Relaxed surfaces of Bi3TaO7 (P-1)

Miller indices refer to the conventional cell with roughly a = 5.6 Å, b = 8.6 Å, c = 14.6 Å, alpha = 80.7°, beta = 86.0°, gamma = 91.4°. A slab's termination, or an adsorbate's site, needn't be the most stable one. Unless it was free, the lattice is the bulk crystal's, which may come from another functional.

A (001) slab (12 Bi, 28 O and 4 Ta atoms), relaxed in r2SCAN+rVV10:
44
Lattice="5.558 0 0 -0.2568 8.629 0 0 0 28.2737" pbc="T T F"
Bi 1.305 7.483 7.908
O 3.529 6.412 7.97
O 2.795 0.493 8.206
O 0.112 0.465 8.259
O 4.827 3.578 8.582
Bi 1.29 2.188 8.956
Ta 3.83 5.01 9.141
Bi 3.913 8.595 9.804
O 2.184 4.478 9.858
O 1.439 7.367 10
O 4.714 5.769 10.583
O 0.226 1.622 10.731
O 3.022 1.636 10.692
Bi 1.162 5.94 11.485
Bi 4.27 2.968 11.818
O 2.733 7.464 12.357
Bi 1.419 0.844 12.623
O -0.043 7.454 12.728
O 2.319 3.124 13.059
O 4.994 1.65 13.322
O 4.247 5.018 13.64
Ta 3.942 6.872 13.622
O 2.134 6.011 14.633
Ta 2.44 4.157 14.652
O 1.644 0.75 14.952
O 4.063 7.905 15.215
O 0.867 3.575 15.545
Bi 5.219 1.556 15.65
O 3.649 3.565 15.917
Bi 2.111 8.061 16.456
Bi 5.219 5.089 16.789
O 0.854 0.778 17.543
O 3.617 0.764 17.581
O 1.667 5.26 17.691
O 4.943 3.662 18.273
O 4.198 6.551 18.416
Bi 2.469 2.434 18.469
Ta 2.552 6.019 19.132
Bi 5.349 0.211 19.318
O 1.555 7.451 19.692
O 0.968 1.935 20.014
O 3.844 1.907 20.068
O 2.853 4.617 20.303
Bi 5.076 3.546 20.366

A (110) slab (36 Bi, 84 O and 12 Ta atoms), relaxed in r2SCAN+rVV10 with the first 62 atoms held:
132
Lattice="10.4054 0 0 1.3865 14.5304 0 0 0 30.3215" pbc="T T F"
O 9.851 9.716 12.004
Ta 3.451 7.685 12.064
O 3.016 1.475 12.326
Bi 8.445 2.984 12.533
O 4.246 9.348 12.537
O 5.947 11.612 12.452
Bi 7.921 12.444 12.46
O 6.82 14.341 12.725
O 2.07 4.26 12.783
O 6.059 2.318 13.042
O 10.81 12.4 12.985
O 8.633 7.311 13.23
Bi 4.435 13.675 13.234
Bi 4.958 4.215 13.308
O 6.932 5.047 13.316
O 8.476 0.654 13.441
Ta 9.428 8.975 13.703
O 3.028 6.943 13.763
O 8.28 10.37 14.129
Ta 10.999 13.883 14.082
O 2.387 14.346 14.181
Bi 1.18 5.671 14.257
Bi 5.621 10.137 14.424
O 11.116 9.07 14.528
O 9.794 4.042 14.576
O 5.925 7.792 14.634
Bi 5.909 0.778 14.696
O 4.307 12.015 14.703
O 7.592 12.855 14.691
O 3.813 0.17 15.002
Bi 7.383 6.317 14.985
O 4.574 2.669 15.319
Bi 2.39 11.052 15.336
Bi 2.478 2.061 15.626
O 2.182 4.514 15.631
O 5.466 5.354 15.618
O 3.848 9.577 15.687
O 10.385 13.327 15.746
O 9.062 8.3 15.793
Bi 4.153 7.232 15.897
O 7.387 3.023 16.141
Bi 8.593 11.698 16.064
Ta 9.18 3.486 16.239
O 1.493 6.999 16.193
Ta 10.751 8.394 16.619
O 6.745 10.426 16.558
O 10.316 2.185 16.881
O 2.841 12.322 17.006
Bi 4.815 13.154 17.014
Bi 5.339 3.694 17.087
O 1.14 10.058 17.092
O 2.328 0.521 17.279
O 9.369 4.969 17.337
O 7.704 13.109 17.539
O 2.953 3.028 17.597
O 5.527 8.021 17.784
Bi 11.734 14.385 17.789
Bi 1.853 4.925 17.862
O 3.826 5.757 17.87
O 5.37 1.363 17.995
O 10.328 7.653 18.317
Ta 6.322 9.684 18.257
O 3.129 8.918 7.3
O 9.02 11.3 8.036
Bi 11.048 12.028 8.035
O 9.849 13.93 8.279
O 2.546 13.376 8.425
Bi 7.755 12.904 8.605
O 1.413 6.934 8.698
Ta 2.418 8.537 8.844
O 1.372 10.054 9.351
O 5.3 13.715 9.728
Bi 4.234 4.948 9.796
Ta 3.5 14.026 9.832
O 1.718 1.318 10.026
Bi 8.841 9.597 10
O 2.459 3.964 10.142
O 3.835 8.295 10.098
O 7.383 11.396 10.128
Bi 8.927 0.113 10.236
O 10.642 12.237 10.191
O 9.22 7.319 10.272
Bi 10.911 6.042 10.425
O 8.325 13.91 10.489
Bi 5.494 10.416 10.739
O 7.692 1.899 10.751
O 5.286 3.715 11.021
O 7.005 8.962 11.001
Bi 5.582 1.333 11.092
O 8.936 4.819 11.32
O 2.855 12.93 11.267
Bi 7.593 6.41 11.424
O 1.649 7.601 11.52
Bi 1.463 11.184 11.474
Ta 1.854 2.712 11.572
O 4.455 6.151 11.557
O 10.486 2.362 11.909
O 8.306 0.476 18.413
Ta 6.533 0.126 18.749
Bi 8.31 6.185 18.848
O 8.124 9.768 18.801
O 5.319 11.218 18.765
Bi 2.181 10.959 18.898
O 11.243 12.55 19.001
O 6.919 4.439 19.054
Bi 2.805 1.506 19.23
O 2.768 8.407 19.32
O 4.487 13.654 19.301
O 0.695 0.94 19.571
Bi 4.279 6.953 19.582
O 1.449 3.459 19.832
Bi 9.268 11.327 19.897
O 10.959 10.05 20.05
Bi 9.866 2.726 20.086
O 9.537 5.132 20.13
O 2.39 5.973 20.193
O 5.938 9.074 20.224
O 7.314 13.405 20.18
O 6.669 1.521 20.296
Bi 0.932 7.772 20.321
Ta 6.274 3.343 20.489
Bi 5.54 12.421 20.526
O 4.474 3.654 20.594
O 8.402 7.315 20.971
Ta 7.355 8.832 21.477
O 8.36 10.435 21.624
Bi 2.018 4.465 21.716
O 7.227 3.993 21.897
O 10.33 3.439 22.042
Bi 9.131 5.341 22.286
O 0.754 6.069 22.286
O 6.644 8.451 23.022

A (-122) slab (48 Bi, 112 O and 16 Ta atoms), relaxed in r2SCAN+rVV10 with the first 79 atoms held:
176
Lattice="13.8703 0 0 -2.8283 15.4505 0 0 0 29.2297" pbc="T T F"
O 1.245 8.315 11.724
O 6.425 13.75 11.926
O 10.165 2.747 11.975
O 12.405 7.855 12.14
O 7.34 10.151 12.181
O 9.58 15.259 12.347
O -0.55 4.256 12.395
O 4.629 9.691 12.598
O 2.279 4.953 12.817
O 6.013 7.302 12.821
O 3.974 0.283 12.935
O 1.476 2.087 12.866
O 9.857 5.665 12.861
O 10.447 10.149 12.875
O 5.132 4.821 12.99
O -1.782 12.901 13.006
O 6.901 2.94 13.055
O 2.143 11.042 13.216
Bi 3.878 6.414 13.331
Ta 0.955 3.779 13.375
Bi 7.367 5.065 13.437
Bi 10.318 7.849 13.45
Ta 6.556 8.964 13.445
Bi 4.773 2.448 13.583
Bi 10.213 12.086 13.659
Bi 11.039 4.011 13.756
Bi -0.813 15.272 13.778
Bi 0.013 7.197 13.876
Bi 8.281 1.385 13.952
Ta 3.67 10.32 14.089
Bi -0.092 11.435 14.085
Bi 2.859 14.218 14.098
Ta 12.1 0.054 14.16
Bi 6.348 12.87 14.203
O 8.083 8.241 14.318
O 6.154 0.893 14.48
O 12.008 6.382 14.529
O 5.094 14.463 14.545
O 9.081 3.55 14.6
O 11.579 1.746 14.669
O -0.221 9.135 14.66
O 4.213 11.981 14.714
O 0.369 13.619 14.673
O 7.948 14.331 14.718
O 5.597 9.592 14.937
O 10.776 15.027 15.139
O 0.646 4.024 15.188
O 2.886 9.132 15.354
O 11.692 11.429 15.394
O 2.889 1.086 15.56
O 3.801 5.534 15.608
O 8.981 10.969 15.811
O 6.63 6.23 16.03
O 10.364 8.58 16.034
O 8.325 1.561 16.148
O 5.827 3.365 16.079
O 0.339 6.942 16.074
O 0.928 11.426 16.088
O 9.483 6.098 16.203
O 2.569 14.179 16.219
O 11.252 4.217 16.268
O 6.495 12.32 16.43
Bi 8.229 7.691 16.545
Ta 5.306 5.057 16.588
Bi 11.718 6.343 16.65
Bi 0.799 9.126 16.663
Ta 10.908 10.241 16.658
Bi 9.125 3.726 16.796
Bi 0.694 13.364 16.872
Bi 6.367 1.099 16.991
Bi 1.521 5.289 16.97
Bi 4.364 8.475 17.089
Bi 12.633 2.662 17.165
Bi 10.039 0.045 17.311
Ta 8.021 11.597 17.302
Bi 4.26 12.712 17.298
Ta 2.581 1.331 17.373
Bi 10.7 14.147 17.416
O -1.436 9.519 17.531
Bi 4.86 4.602 7.383
Bi 4.525 8.946 7.702
O 3.102 3.727 7.915
O 5.129 10.905 7.918
O 4.54 6.461 8.293
O 5.797 4.12 9.144
O 2.901 8.917 9.085
O 5.839 8.666 9.33
O 5.279 13.502 9.332
O 8.867 2.563 9.368
O 0.157 8.205 9.428
O 7.867 11.714 9.594
O 11.492 3.999 9.682
O 1.536 5.878 9.747
O 0.534 3.387 9.819
Bi 5.862 11.288 9.83
O 10.823 14.435 9.828
O 11.463 0.929 9.872
O 2.366 1.495 9.853
Bi 2.698 3.673 9.957
O 11.52 9.651 10.04
Ta 10.515 2.475 10.17
Bi 5.595 6.727 10.16
Ta 1.993 7.658 10.167
Bi -0.537 5.061 10.262
Bi 8.799 14.012 10.436
Bi 0.336 0.959 10.617
Bi 6.876 2.828 10.57
Bi 3.931 0.255 10.784
Bi 9.493 5.929 10.777
Ta -0.829 9.053 10.8
Bi 9.2 10.267 10.862
Bi -1.449 12.904 10.885
Ta 4.89 14.155 10.993
O 3.663 6.95 11.082
Bi 2.018 11.51 11.092
O 7.185 0.479 11.204
O 0.799 13.166 11.179
O 7.68 4.984 11.291
O 4.728 2.265 11.375
O -0.121 10.702 11.408
O -0.993 14.994 11.429
O 9.146 7.815 11.515
O 9.818 12.34 11.461
O 3.575 13.024 11.689
O 12.166 0.331 17.489
O 2.713 3.162 17.687
O 0.871 0.713 17.842
O -0.4 4.721 17.845
O 2.486 7.705 17.818
O 8.646 13.304 17.833
O 10.384 2.171 17.873
O 4.232 10.487 17.876
O 4.081 0.324 18.03
O 9.995 10.912 18.112
O 4.482 15.047 18.347
O 5.007 5.373 18.414
O 7.126 10.361 18.388
O 6.952 2.651 18.519
O 2.229 12.662 18.463
O 7.909 6.57 18.709
O -0.429 12.221 18.917
O 10.86 7.397 19.153
O 5.456 12.698 19.227
O 1.69 5.495 19.307
O 4.805 8.302 19.267
O 12.608 2.748 19.359
O 9.981 4.395 19.402
O 0.829 9.811 19.409
O 9.916 0.05 19.483
O -0.12 7.325 19.572
O -2.53 14.13 19.551
O 2.613 1.353 19.727
Ta 9.458 6.231 19.71
Bi -1.435 8.949 19.658
Bi 5.343 10.427 19.761
Ta 1.563 11.498 19.835
Bi 2.104 7.617 19.907
Bi -0.355 4.738 20.007
Bi 10.471 2.355 20.059
Bi 3.086 4.007 20.061
Bi 5.746 6.425 20.218
Bi 5.341 14.581 20.169
Bi 1.239 15.34 20.213
Bi 0.689 0.749 20.326
Ta 6.733 2.66 20.344
O 3.167 10.952 20.529
Ta -1.181 12.915 20.489
O 5.328 1.504 20.809
O 1.149 3.416 20.767
O 3.743 6.003 20.839
O 6.314 4.346 20.895
O 8.335 1.99 20.969
O 0.711 12.493 21.188
O -2.099 11.641 21.271
O -0.75 14.77 21.295
O 9.027 6.481 21.388

A (122) slab (48 Bi, 112 O and 16 Ta atoms), relaxed in r2SCAN+rVV10 with the first 70 atoms held:
176
Lattice="14.2759 0 0 -4.8304 14.946 0 0 0 27.6824" pbc="T T F"
O 6.942 5.517 11.494
O 3.01 7.408 11.453
O -1.208 12.916 11.494
O 2.483 3.049 11.729
O 10.651 10.832 11.767
Bi 3.824 1.435 11.87
Ta 10.814 3.288 11.946
Bi -3.482 13.323 11.947
Bi 0.43 2.183 12.028
Bi 7.186 14.439 12.039
Ta -2.69 9.287 12.129
Bi 7.814 10.664 12.096
Bi 8.785 6.709 12.172
Bi 8.066 0.767 12.283
Ta 0.435 13.135 12.326
Bi 2.145 5.293 12.427
Bi 4.834 7.983 12.416
Bi 4.206 11.758 12.359
Ta 6.036 4.189 12.509
Bi 1.226 9.099 12.509
Bi -1.249 6.041 12.585
O 0.092 4.427 12.726
O 1.37 11.59 12.688
O 13.841 0.068 13.002
O 9.909 1.959 12.961
O 0.719 7.003 13.037
O -1.047 9.506 12.961
O 6.258 12.247 12.999
O 4.745 5.386 13.096
O 10.501 8.159 13.131
O 3.613 9.698 13.089
O 11.333 4.534 13.287
O 3.802 14.012 13.289
O 7.403 7.47 13.743
O 7.366 3.787 13.778
O 5.057 2.755 13.904
O 0.19 14.019 13.939
O 1.09 2.008 14.395
O 3.79 7.476 14.393
O 7.678 1.157 14.586
O 3.979 11.79 14.594
O -2.909 13.33 14.552
O 6.873 14.486 14.645
O 2.514 4.583 14.722
O -1.418 6.474 14.68
O 1.335 9.241 14.683
O 8.64 11.982 14.722
O 12.331 2.115 14.956
O 6.223 9.899 14.994
Bi 13.672 0.501 15.097
Ta 6.387 2.354 15.173
Bi 6.367 12.389 15.174
Bi 10.278 1.25 15.255
Bi 3.387 9.73 15.323
Bi 2.759 13.505 15.266
Bi 4.358 5.775 15.4
Ta 7.158 8.353 15.356
Bi -1.193 14.779 15.51
Bi 0.406 7.05 15.644
Bi -0.222 10.824 15.586
Ta 10.283 12.202 15.554
Ta 1.609 3.255 15.736
Bi 11.993 4.359 15.654
Bi 11.074 8.165 15.736
Bi 8.599 5.108 15.812
O -3.058 10.656 15.915
O 9.94 3.494 15.953
O 5.482 1.025 16.188
O 8.801 8.573 16.188
O 4.583 14.08 16.23
O 0.059 8.644 7.637
O 14.185 0.014 7.815
O 10.031 4.103 7.965
O -0.071 5.242 7.956
O -1.771 13.633 7.971
O 2.533 3.586 8.099
O 6.043 14.935 8.058
O 11.596 6.648 8.171
O 7.323 8.595 8.317
O 10.078 11.212 8.329
O 3.151 13.709 8.506
Bi 12.726 1.279 8.589
Ta 1.08 9.841 8.746
O 0.643 11.622 8.694
Bi 1.929 0.316 8.802
O 6.645 1.353 8.834
Bi 8.652 2.589 8.82
O 7.102 3.989 8.77
O 2.891 9.412 8.842
Bi 5.049 2.979 8.927
Bi -2.233 11.822 8.889
Bi 1.101 14.3 8.926
Ta 1.056 4.156 8.955
Bi -0.761 7.169 8.971
Ta 10.623 5.392 9.135
Bi 8.575 12.789 9.082
Bi 9.177 9.033 9.172
Bi 5.801 9.899 9.222
Ta 4.854 14.068 9.178
Bi 6.692 6.151 9.299
Bi 3.283 7.03 9.372
O 4.713 5.312 9.507
O 0.204 2.606 9.635
O 4.105 1.069 9.806
O 9.185 6.347 9.82
O 5.68 12.581 9.845
O -3.613 13.311 9.782
O 5.191 7.892 9.876
O 7.896 10.651 9.893
O 8.169 14.901 10.146
O 1.496 5.453 10.249
O 0.389 9.121 10.28
O -2.457 8.406 10.528
O 9.426 0.269 10.63
O 11.656 4.779 10.563
O 9.33 3.436 10.693
O 1.483 14.163 11.125
O 5.478 2.977 11.155
O 8.256 8.417 11.167
O 1.866 0.455 11.295
O 5.73 10.089 11.412
O 8.474 12.718 11.392
O 12.168 2.187 11.464
O 0.255 4.355 16.218
O -0.882 8.771 16.291
O 1.863 11.399 16.27
O 10.557 6.087 16.388
O 6.945 3.565 16.528
O -0.664 13.071 16.515
O 6.11 7.325 16.557
O 3.094 3.106 16.989
O 0.767 1.764 17.119
O 2.998 6.274 17.053
O -4.226 13.082 17.154
O 10.927 1.089 17.434
O 7.204 12.368 17.402
O -0.576 6.587 17.537
O 1.913 8.908 17.837
O -0.304 10.837 17.789
O 2.401 13.597 17.806
O 3.238 0.195 17.862
O 8.318 5.474 17.877
O 11.206 8.178 17.901
O 12.219 3.936 18.048
O 7.71 1.231 18.175
Bi 4.31 14.459 18.311
Bi 5.731 0.391 18.383
Ta 1.8 1.151 18.548
Ta 2.739 7.42 18.504
Bi 1.791 11.589 18.46
Bi -1.584 12.456 18.511
Bi -0.982 8.699 18.601
Ta 11.368 2.387 18.727
Bi 8.354 14.319 18.711
Bi 7.374 3.564 18.756
O 5.778 5.189 18.848
Bi 6.492 7.189 18.757
Bi 9.825 9.666 18.794
O 4.702 12.076 18.841
O 5.322 2.553 18.912
Bi 3.771 3.953 18.863
Bi 10.494 6.226 18.88
Ta 6.513 11.647 18.936
O 6.95 9.866 18.989
Bi -0.303 5.264 19.093
O 4.442 7.779 19.176
O -2.485 10.276 19.353
O 0.269 12.894 19.365
O -4.003 14.84 19.512
O 9.89 2.956 19.584
O 1.55 6.553 19.624
O 12.494 1.301 19.727
O 2.392 2.44 19.718
O 9.364 7.855 19.712
O -1.762 6.529 19.867
O 7.534 12.845 20.045
